Relaxed surfaces of NbPO5 (P4/n)

Miller indices refer to the conventional cell with roughly a = 6.4 Å, c = 4.1 Å. A slab's termination, or an adsorbate's site, needn't be the most stable one. Unless it was free, the lattice is the bulk crystal's, which may come from another functional.

A (001) slab (6 Nb, 30 O and 6 P atoms), relaxed in r2SCAN:
42
Lattice="6.4191 0 0 0 6.4191 0 0 0 28.8114" pbc="T T F"
O 4.814 4.814 7.224
Nb 4.814 4.814 8.904
O 4.906 0.371 9.257
O 4.723 2.838 9.257
O 0.371 4.723 9.257
O 2.838 4.906 9.257
P 4.814 1.605 10.132
P 1.605 4.814 10.132
O 3.546 1.521 11.015
O 6.083 1.688 11.015
O 1.688 3.546 11.015
O 1.521 6.083 11.015
Nb 1.605 1.605 11.453
O 4.814 4.814 11.471
O 1.605 1.605 13.181
Nb 4.814 4.814 13.2
O 4.907 0.364 13.517
O 4.722 2.846 13.517
O 0.364 4.722 13.517
O 2.846 4.907 13.517
P 4.814 1.605 14.406
P 1.605 4.814 14.406
O 3.573 1.512 15.294
O 6.056 1.697 15.294
O 1.697 3.573 15.294
O 1.512 6.056 15.294
Nb 1.605 1.605 15.611
O 4.814 4.814 15.63
O 1.605 1.605 17.34
Nb 4.814 4.814 17.359
O 4.898 0.336 17.797
O 4.731 2.873 17.797
O 0.336 4.731 17.797
O 2.873 4.898 17.797
P 4.814 1.605 18.679
P 1.605 4.814 18.679
O 3.581 1.513 19.554
O 6.048 1.696 19.554
O 1.696 3.581 19.554
O 1.513 6.048 19.554
Nb 1.605 1.605 19.907
O 1.605 1.605 21.588
